Relaxed structures: Pm-3m CoAl(100) on Ia-3 Dy2O3(110)

19 cells of CoAl(100) on 2 of Dy2O3(110), with [013] along [1-1-1]; the film is strained by +3.4% and +1.4% in the plane and −0.9% along its normal. The learned potential PET-MAD placed the film on the substrate, for up to three pairs of terminations. DFT then relaxed up to 6 Å on each side of the interface, with the rest of the substrate held and the rest of the film rigid, and the same atoms of each slab alone.

The interface (95 Al, 95 Co, 80 Dy and 120 O atoms), relaxed in r2SCAN+rVV10:
390
Lattice="9.1537 0 0 3.0512 17.2604 0 0 0 44.8" pbc="T T F"
O 0.855 4.252 6.721
O 6.957 12.883 6.721
O 3.824 2.335 6.783
O 9.926 10.965 6.783
Dy 4.31 0.214 6.908
O 6.643 5.915 6.939
Dy 10.412 8.844 6.908
O 3.592 14.545 6.939
O 2.444 6.97 6.98
O 8.546 15.6 6.98
Dy 1.538 2.22 7.088
Dy 4.603 6.518 7.117
Dy 7.64 10.85 7.088
Dy 10.706 15.148 7.117
O 2.265 0.017 7.33
O 8.491 1.954 7.291
Dy 7.912 4.162 7.266
O 8.367 8.647 7.33
O 5.439 10.584 7.291
Dy 4.861 12.792 7.266
Dy 1.72 5.336 8.433
Dy 7.823 13.966 8.433
O 5.242 0.812 8.732
O 4.033 5.219 8.71
Dy 7.441 7.254 8.746
O 5.244 7.819 8.671
O 2.191 9.442 8.732
O 10.135 13.849 8.71
Dy 4.39 15.884 8.746
O 11.347 16.449 8.671
Dy 4.401 2.991 8.822
Dy 10.503 11.621 8.822
O 2.08 3.1 9.007
O 6.592 3.377 8.967
O 8.688 5.39 8.968
O 8.183 11.73 9.007
O 3.541 12.008 8.967
O 5.636 14.021 8.968
Dy 7.465 1.255 9.073
Dy 4.414 9.885 9.073
O 8.42 8.53 10.383
O 5.369 17.16 10.383
O 2.052 6.427 10.458
Dy 4.372 6.618 10.503
O 8.154 15.057 10.458
Dy 10.475 15.248 10.503
O 8.691 2.306 10.648
O 5.64 10.936 10.648
Dy 4.572 0 10.735
Dy 7.641 4.323 10.722
Dy 10.674 8.63 10.735
Dy 4.59 12.954 10.722
O 6.577 6.33 10.786
O 3.526 14.96 10.786
O 6.841 0.073 11.046
Dy 1.731 2.022 10.95
O 4.048 2.21 10.95
O 3.79 8.703 11.046
Dy 7.834 10.652 10.95
O 10.151 10.84 10.95
Dy 7.825 7.412 12.347
Dy 4.774 16.043 12.347
O 6.577 3.23 12.423
O 4.048 5.572 12.434
O 3.526 11.86 12.423
O 10.151 14.202 12.434
O 8.679 5.248 12.511
O 5.628 13.878 12.511
Dy 7.825 1.357 12.588
Dy 1.722 5.672 12.588
Dy 4.774 9.987 12.588
Dy 7.825 14.302 12.588
O 2.054 3.459 12.665
O 10.006 7.831 12.743
O 8.157 12.089 12.665
O 6.955 16.462 12.743
O 0.852 0.805 12.753
Dy 4.38 3.375 12.829
O 6.955 9.435 12.753
Dy 10.483 12.006 12.829
O 3.904 8.624 14.137
O 10.006 17.254 14.137
Dy 7.431 4.454 14.216
O 6.83 6.708 14.225
Dy 4.38 13.084 14.216
O 3.779 15.338 14.225
O 3.779 1.839 14.368
O 9.881 10.47 14.368
Dy 1.526 2.158 14.457
O 8.427 2.476 14.545
Dy 4.577 6.473 14.457
Dy 7.628 10.788 14.457
O 5.375 11.106 14.545
Dy 10.679 15.103 14.457
O 2.324 6.237 14.688
Dy 1.722 8.491 14.697
O 8.427 14.867 14.688
Dy 7.825 17.121 14.697
O 5.25 4.321 14.776
O 11.353 12.951 14.776
Dy 7.825 0.94 16.084
Dy 4.774 9.57 16.084
O 0.997 0.856 16.248
O 2.199 3.51 16.16
O 8.301 5.114 16.171
O 7.099 9.486 16.248
O 8.301 12.14 16.16
O 5.25 13.744 16.171
Dy 4.38 2.958 16.325
Dy 7.431 7.273 16.325
Dy 10.483 11.589 16.325
Dy 4.38 15.904 16.325
O 9.629 7.698 16.402
O 6.577 16.328 16.402
O 5.628 1.086 16.49
O 5.106 7.374 16.48
O 2.576 9.716 16.49
O 11.208 16.004 16.48
Dy 1.329 5.533 16.566
Dy 7.431 14.163 16.566
O 5.375 4.233 17.874
O 2.324 12.863 17.874
O 8.157 2.113 17.962
Dy 1.329 2.297 17.953
O 5.106 10.743 17.962
Dy 7.431 10.927 17.953
O 2.576 6.612 18.105
O 8.679 15.242 18.105
Dy 4.577 0 18.194
Dy 7.628 4.315 18.194
Dy 1.526 8.63 18.194
Dy 4.577 12.945 18.194
O 3.526 2.018 18.282
O 9.629 10.648 18.282
Dy 4.774 6.334 18.434
O 7.099 6.518 18.425
Dy 10.876 14.964 18.434
O 4.048 15.148 18.425
O 9.881 4.397 18.513
O 6.83 13.028 18.513
Dy 4.788 3.112 19.811
Dy 10.871 11.715 19.816
O 0.987 1.284 19.902
O 9.643 7.537 19.906
O 7.106 9.839 19.89
O 6.559 16.149 19.88
O 5.624 0.922 19.985
Dy 7.818 1.343 20.035
O 2.575 9.56 20
Dy 4.767 9.985 20.014
Dy 7.838 14.291 20.046
Dy 1.738 5.669 20.083
O 5.122 7.78 20.147
O 6.969 3.507 20.238
O 3.893 12.211 20.221
O 9.996 13.716 20.203
O 11.192 16.379 20.16
O 3.929 5.149 20.273
Dy 7.437 7.66 20.299
Dy 4.351 16.356 20.257
O 3.761 2.354 21.614
Dy 4.346 0.082 21.656
O 0.843 4.346 21.699
Dy 10.488 8.749 21.725
O 9.813 10.988 21.658
O 6.981 12.937 21.652
O 3.798 14.88 21.85
Dy 1.524 2.197 21.945
O 6.831 6.118 21.907
Dy 7.593 10.72 21.943
Dy 4.563 6.582 22.027
O 2.327 6.799 22.024
O 5.358 10.675 22.006
Dy 10.656 14.969 21.979
O 8.446 15.396 21.971
O 8.446 1.859 22.127
Dy 4.78 12.928 22.138
O 2.177 0.074 22.182
Dy 7.807 4.087 22.282
O 8.313 8.578 22.251
Dy 7.825 13.835 23.502
Dy 4.403 2.925 23.639
Dy 1.788 5.254 23.592
O 2.298 9.482 23.625
O 5.082 0.636 23.665
O 4.067 5.21 23.674
Dy 7.441 7.217 23.732
O 5.388 8.055 23.652
Dy 10.465 11.517 23.725
O 3.46 12.161 23.67
O 9.981 13.645 23.663
Dy 4.271 16.14 23.677
O 11.232 16.263 23.674
Dy 7.254 0.983 23.778
O 6.557 3.124 23.823
Dy 4.377 10.068 23.809
O 2.206 3.051 23.951
O 7.909 11.434 24.045
O 8.601 5.153 24.144
O 5.718 14.486 24.113
Co 5.003 0.067 25.517
Co 4.199 5.902 25.511
Co 5.375 8.512 25.623
Co 2.339 9.575 25.638
Co 6.429 11.547 25.601
Co 3.495 12.41 25.606
Co 9.919 13.559 25.641
Co 10.938 16.098 25.609
Co 2.235 0.964 25.748
Co 6.247 2.683 25.736
Co 7.183 5.102 25.737
Co 8.708 10.73 25.703
Co 8.873 1.642 25.837
Co 2.93 3.391 25.768
Co 9.504 4.416 25.78
Co 1.365 7.2 25.789
Co 6.87 14.383 25.81
Co 4.614 14.94 25.844
Co 8.022 8.011 25.953
Al 4.343 10.557 26.845
Al 8.922 15.339 26.829
Al 6.921 0.674 26.912
Al 3.413 7.867 26.9
Al 10.736 11.583 26.871
Al 6.273 16.328 26.941
Al 3.57 16.959 26.92
Al 4.214 1.712 26.957
Al 5.08 4.313 26.971
Al 2.33 5.304 26.955
Al 6.117 6.862 26.98
Al 6.979 9.762 27.027
Al 8.075 12.616 26.977
Al 2.601 14.27 26.952
Al 8.819 6.156 27.129
Al 9.768 8.98 27.087
Al 5.291 13.158 27.059
Al 1.361 2.583 27.177
Al 7.899 3.386 27.162
Co 2.309 0.714 28.432
Co 6.02 2.499 28.424
Co 3.265 3.442 28.434
Co 4.233 6.117 28.4
Co 5.21 8.806 28.382
Co 2.494 9.757 28.376
Co 8.878 10.715 28.424
Co 6.188 11.533 28.436
Co 3.434 12.435 28.387
Co 9.883 13.435 28.372
Co 7.13 14.351 28.392
Co 4.431 15.199 28.397
Co 10.83 16.121 28.363
Co 8.101 17.081 28.372
Co 8.735 1.545 28.472
Co 9.705 4.354 28.5
Co 6.962 5.196 28.469
Co 1.522 7.064 28.453
Co 7.914 7.946 28.486
Al 6.887 0.665 29.782
Al 4.163 1.6 29.785
Al 1.433 2.5 29.836
Al 7.856 3.392 29.835
Al 5.118 4.31 29.797
Al 2.406 5.242 29.804
Al 8.817 6.15 29.834
Al 6.075 7.032 29.799
Al 3.365 7.955 29.777
Al 9.787 8.88 29.802
Al 7.053 9.759 29.809
Al 4.324 10.653 29.766
Al 10.744 11.587 29.761
Al 8.022 12.522 29.779
Al 5.29 13.394 29.787
Al 2.567 14.304 29.763
Al 8.984 15.23 29.751
Al 6.256 16.135 29.776
Al 3.525 17.004 29.779
Co 2.317 0.683 31.191
Co 8.741 1.591 31.191
Co 6.011 2.5 31.191
Co 3.28 3.408 31.191
Co 9.704 4.317 31.191
Co 6.974 5.225 31.191
Co 4.244 6.134 31.191
Co 1.514 7.042 31.191
Co 7.938 7.951 31.191
Co 5.207 8.859 31.191
Co 2.477 9.768 31.191
Co 8.901 10.676 31.191
Co 6.171 11.584 31.191
Co 3.441 12.493 31.191
Co 9.865 13.401 31.191
Co 7.135 14.31 31.191
Co 4.405 15.218 31.191
Co 10.828 16.127 31.191
Co 8.098 17.035 31.191
Al 6.894 0.683 32.586
Al 4.164 1.591 32.586
Al 1.434 2.5 32.586
Al 7.857 3.408 32.586
Al 5.127 4.317 32.586
Al 2.397 5.225 32.586
Al 8.821 6.134 32.586
Al 6.091 7.042 32.586
Al 3.361 7.951 32.586
Al 9.784 8.859 32.586
Al 7.054 9.768 32.586
Al 4.324 10.676 32.586
Al 10.748 11.584 32.586
Al 8.018 12.493 32.586
Al 5.288 13.401 32.586
Al 2.558 14.31 32.586
Al 8.981 15.218 32.586
Al 6.251 16.127 32.586
Al 3.521 17.035 32.586
Co 2.318 0.683 33.973
Co 8.741 1.592 33.973
Co 6.011 2.5 33.973
Co 3.281 3.409 33.973
Co 9.705 4.317 33.973
Co 6.975 5.226 33.973
Co 4.245 6.134 33.973
Co 1.515 7.043 33.973
Co 7.938 7.951 33.973
Co 5.208 8.859 33.973
Co 2.478 9.768 33.973
Co 8.902 10.676 33.973
Co 6.172 11.585 33.973
Co 3.442 12.493 33.973
Co 9.865 13.402 33.973
Co 7.135 14.31 33.973
Co 4.405 15.219 33.973
Co 10.829 16.127 33.973
Co 8.099 17.035 33.973
Al 6.894 0.683 35.34
Al 4.163 1.592 35.34
Al 1.433 2.5 35.34
Al 7.857 3.409 35.34
Al 5.127 4.317 35.34
Al 2.397 5.226 35.34
Al 8.821 6.134 35.34
Al 6.091 7.043 35.34
Al 3.361 7.951 35.34
Al 9.784 8.86 35.34
Al 7.054 9.768 35.34
Al 4.324 10.676 35.34
Al 10.748 11.585 35.34
Al 8.018 12.493 35.34
Al 5.288 13.402 35.34
Al 2.558 14.31 35.34
Al 8.981 15.219 35.34
Al 6.251 16.127 35.34
Al 3.521 17.035 35.34
Co 2.316 0.683 36.789
Co 8.739 1.592 36.789
Co 6.009 2.5 36.789
Co 3.279 3.409 36.789
Co 9.703 4.317 36.789
Co 6.973 5.226 36.789
Co 4.243 6.134 36.789
Co 1.513 7.042 36.789
Co 7.936 7.951 36.789
Co 5.206 8.859 36.789
Co 2.476 9.768 36.789
Co 8.9 10.676 36.789
Co 6.17 11.585 36.789
Co 3.44 12.493 36.789
Co 9.864 13.402 36.789
Co 7.133 14.31 36.789
Co 4.403 15.218 36.789
Co 10.827 16.127 36.789
Co 8.097 17.035 36.789
Al 6.892 0.685 38.073
Al 4.162 1.594 38.073
Al 1.431 2.502 38.073
Al 7.855 3.41 38.073
Al 5.125 4.319 38.073
Al 2.395 5.227 38.073
Al 8.819 6.136 38.073
Al 6.089 7.044 38.073
Al 3.359 7.953 38.073
Al 9.782 8.861 38.073
Al 7.052 9.77 38.073
Al 4.322 10.678 38.073
Al 10.746 11.586 38.073
Al 8.016 12.495 38.073
Al 5.286 13.403 38.073
Al 2.556 14.312 38.073
Al 8.979 15.22 38.073
Al 6.249 16.129 38.073
Al 3.519 17.037 38.073

The strained slab of Pm-3m CoAl(100) alone (95 Al and 95 Co atoms), relaxed in r2SCAN+rVV10:
190
Lattice="9.1537 0 0 3.0512 17.2604 0 0 0 25.6" pbc="T T F"
Co 2.316 0.666 6.65
Co 8.74 1.575 6.65
Co 6.01 2.483 6.65
Co 3.28 3.392 6.65
Co 9.703 4.3 6.65
Co 6.973 5.208 6.65
Co 4.243 6.117 6.65
Co 1.513 7.025 6.65
Co 7.937 7.934 6.65
Co 5.207 8.842 6.65
Co 2.477 9.751 6.65
Co 8.9 10.659 6.65
Co 6.17 11.568 6.65
Co 3.44 12.476 6.65
Co 9.864 13.385 6.65
Co 7.134 14.293 6.65
Co 4.404 15.202 6.65
Co 10.828 16.11 6.65
Co 8.097 17.019 6.65
Al 6.893 0.666 7.863
Al 4.163 1.575 7.863
Al 1.433 2.483 7.863
Al 7.856 3.392 7.863
Al 5.127 4.3 7.863
Al 2.396 5.208 7.863
Al 8.82 6.117 7.863
Al 6.09 7.025 7.863
Al 3.36 7.934 7.863
Al 9.784 8.842 7.863
Al 7.054 9.751 7.863
Al 4.324 10.659 7.863
Al 10.747 11.568 7.863
Al 8.017 12.476 7.863
Al 5.287 13.385 7.863
Al 2.557 14.293 7.863
Al 8.981 15.201 7.863
Al 6.251 16.11 7.863
Al 3.52 17.018 7.863
Co 2.316 0.666 9.319
Co 8.74 1.575 9.319
Co 6.01 2.483 9.319
Co 3.28 3.392 9.319
Co 9.703 4.3 9.319
Co 6.973 5.208 9.319
Co 4.243 6.117 9.319
Co 1.513 7.025 9.319
Co 7.937 7.934 9.319
Co 5.207 8.842 9.319
Co 2.477 9.751 9.319
Co 8.9 10.659 9.319
Co 6.17 11.568 9.319
Co 3.44 12.476 9.319
Co 9.864 13.385 9.319
Co 7.134 14.293 9.319
Co 4.404 15.201 9.319
Co 10.828 16.11 9.319
Co 8.098 17.018 9.319
Al 6.893 0.666 10.675
Al 4.163 1.575 10.675
Al 1.433 2.483 10.675
Al 7.857 3.392 10.675
Al 5.127 4.3 10.675
Al 2.396 5.208 10.675
Al 8.82 6.117 10.675
Al 6.09 7.025 10.675
Al 3.36 7.934 10.675
Al 9.784 8.842 10.675
Al 7.054 9.751 10.675
Al 4.324 10.659 10.675
Al 10.747 11.568 10.675
Al 8.017 12.476 10.675
Al 5.287 13.385 10.675
Al 2.557 14.293 10.675
Al 8.981 15.201 10.675
Al 6.251 16.11 10.675
Al 3.521 17.018 10.675
Co 2.316 0.666 12.077
Co 8.74 1.575 12.077
Co 6.01 2.483 12.077
Co 3.28 3.392 12.077
Co 9.703 4.3 12.077
Co 6.973 5.208 12.077
Co 4.243 6.117 12.077
Co 1.513 7.025 12.077
Co 7.937 7.934 12.077
Co 5.207 8.842 12.077
Co 2.477 9.751 12.077
Co 8.9 10.659 12.077
Co 6.17 11.568 12.077
Co 3.44 12.476 12.077
Co 9.864 13.385 12.077
Co 7.134 14.293 12.077
Co 4.404 15.201 12.077
Co 10.828 16.11 12.077
Co 8.098 17.018 12.077
Al 6.893 0.666 13.472
Al 4.163 1.575 13.472
Al 1.433 2.483 13.472
Al 7.857 3.392 13.472
Al 5.127 4.3 13.472
Al 2.396 5.208 13.472
Al 8.82 6.117 13.472
Al 6.09 7.025 13.472
Al 3.36 7.934 13.472
Al 9.784 8.842 13.472
Al 7.054 9.751 13.472
Al 4.324 10.659 13.472
Al 10.747 11.568 13.472
Al 8.017 12.476 13.472
Al 5.287 13.385 13.472
Al 2.557 14.293 13.472
Al 8.981 15.201 13.472
Al 6.251 16.11 13.472
Al 3.521 17.018 13.472
Co 2.317 0.667 14.859
Co 8.741 1.575 14.859
Co 6.01 2.484 14.859
Co 3.28 3.392 14.859
Co 9.704 4.3 14.859
Co 6.974 5.209 14.859
Co 4.244 6.117 14.859
Co 1.514 7.026 14.859
Co 7.938 7.934 14.859
Co 5.207 8.843 14.859
Co 2.477 9.751 14.859
Co 8.901 10.659 14.859
Co 6.171 11.568 14.859
Co 3.441 12.476 14.859
Co 9.865 13.385 14.859
Co 7.135 14.293 14.859
Co 4.404 15.202 14.859
Co 10.828 16.11 14.859
Co 8.098 17.018 14.859
Al 6.893 0.667 16.227
Al 4.163 1.575 16.227
Al 1.433 2.484 16.227
Al 7.856 3.392 16.227
Al 5.126 4.301 16.227
Al 2.396 5.209 16.227
Al 8.82 6.117 16.227
Al 6.09 7.026 16.227
Al 3.36 7.934 16.227
Al 9.784 8.843 16.227
Al 7.053 9.751 16.227
Al 4.323 10.66 16.227
Al 10.747 11.568 16.227
Al 8.017 12.476 16.227
Al 5.287 13.385 16.227
Al 2.557 14.293 16.227
Al 8.98 15.202 16.227
Al 6.25 16.11 16.227
Al 3.52 17.019 16.227
Co 2.315 0.667 17.675
Co 8.739 1.575 17.675
Co 6.009 2.483 17.675
Co 3.279 3.392 17.675
Co 9.702 4.3 17.675
Co 6.972 5.209 17.675
Co 4.242 6.117 17.675
Co 1.512 7.026 17.675
Co 7.936 7.934 17.675
Co 5.206 8.842 17.675
Co 2.476 9.751 17.675
Co 8.899 10.659 17.675
Co 6.169 11.568 17.675
Co 3.439 12.476 17.675
Co 9.863 13.385 17.675
Co 7.133 14.293 17.675
Co 4.403 15.202 17.675
Co 10.826 16.11 17.675
Co 8.096 17.018 17.675
Al 6.891 0.668 18.959
Al 4.161 1.577 18.959
Al 1.431 2.485 18.959
Al 7.854 3.394 18.959
Al 5.124 4.302 18.959
Al 2.394 5.21 18.959
Al 8.818 6.119 18.959
Al 6.088 7.027 18.959
Al 3.358 7.936 18.959
Al 9.781 8.844 18.959
Al 7.051 9.753 18.959
Al 4.321 10.661 18.959
Al 10.745 11.57 18.959
Al 8.015 12.478 18.959
Al 5.285 13.386 18.959
Al 2.555 14.295 18.959
Al 8.979 15.203 18.959
Al 6.248 16.112 18.959
Al 3.518 17.02 18.959
